Relaxed crystal structures

Ca2Y5As5 (I4/mmm), relaxed in r2SCAN:
{"group": "I4/mmm", "cell": {"a": 4.096, "c": 40.442}, "sites": [["Y", "2a", 0, 0, 0], ["As", "4e", 0, 0, 0.0721], ["Y", "4e", 0, 0, 0.1416], ["Ca", "4e", 0, 0, 0.2837], ["As", "4e", 0, 0, 0.3547], ["Y", "4e", 0, 0, 0.4287], ["As", "2b", 0, 0, 0.5]]}

Ca3Y5As4 (R-3m), relaxed in r2SCAN:
{"group": "R-3m", "cell": {"a": 4.074, "c": 77.97}, "sites": [["Y", "3a", 0, 0, 0], ["Y", "6c", 0, 0, 0.2483], ["Y", "6c", 0, 0, 0.3758], ["Ca", "3b", 0, 0, 0.5], ["Ca", "6c", 0, 0, 0.1251], ["As", "6c", 0, 0, 0.0652], ["As", "6c", 0, 0, 0.3117]]}

Ca3Y5As4 (R-3m), no spin, relaxed in r2SCAN:
{"group": "R-3m", "cell": {"a": 4.076, "c": 78.21}, "sites": [["Y", "3a", 0, 0, 0], ["Y", "6c", 0, 0, 0.291], ["Y", "6c", 0, 0, 0.418], ["Ca", "3b", 0, 0, 0.5], ["Ca", "6c", 0, 0, 0.1248], ["As", "6c", 0, 0, 0.065], ["As", "6c", 0, 0, 0.3549]]}

Ca3Y5As4 (P-3m1), no spin, relaxed in r2SCAN:
{"group": "P-3m1", "cell": {"a": 4.071, "c": 26.144}, "sites": [["Y", "1a", 0, 0, 0], ["Y", "2d", "1/3", "2/3", 0.127], ["Y", "2d", "1/3", "2/3", 0.7458], ["Ca", "1b", 0, 0, 0.5], ["Ca", "2d", "1/3", "2/3", 0.3767], ["As", "2c", 0, 0, 0.1946], ["As", "2d", "1/3", "2/3", 0.9353]]}

Ca2Lu5As5 (I4/mmm), relaxed in r2SCAN:
{"group": "I4/mmm", "cell": {"a": 3.993, "c": 39.949}, "sites": [["Lu", "2a", 0, 0, 0], ["As", "4e", 0, 0, 0.071], ["Lu", "4e", 0, 0, 0.1394], ["Ca", "4e", 0, 0, 0.2845], ["As", "4e", 0, 0, 0.3562], ["Lu", "4e", 0, 0, 0.4297], ["As", "2b", 0, 0, 0.5]]}

Ca2Y3As3 (I4/mmm), relaxed in r2SCAN:
{"group": "I4/mmm", "cell": {"a": 4.083, "c": 28.782}, "sites": [["Y", "2a", 0, 0, 0], ["As", "4e", 0, 0, 0.1028], ["Ca", "4e", 0, 0, 0.2025], ["Y", "4e", 0, 0, 0.4018], ["As", "2b", 0, 0, 0.5]]}

Ca3Y5As4 (R-3m), relaxed in PBEsol:
{"group": "R-3m", "cell": {"a": 4.023, "c": 76.609}, "sites": [["Y", "3a", 0, 0, 0], ["Y", "6c", 0, 0, 0.248], ["Y", "6c", 0, 0, 0.376], ["Ca", "3b", 0, 0, 0.5], ["Ca", "6c", 0, 0, 0.1252], ["As", "6c", 0, 0, 0.0654], ["As", "6c", 0, 0, 0.3116]]}

CaFe2As2 (I4/mmm), relaxed in PBEsol:
{"group": "I4/mmm", "cell": {"a": 3.931, "c": 10.189}, "sites": [["Ca", "2a", 0, 0, 0], ["Fe", "4d", 0, 0.5, 0.25], ["As", "4e", 0, 0, 0.3631]]}
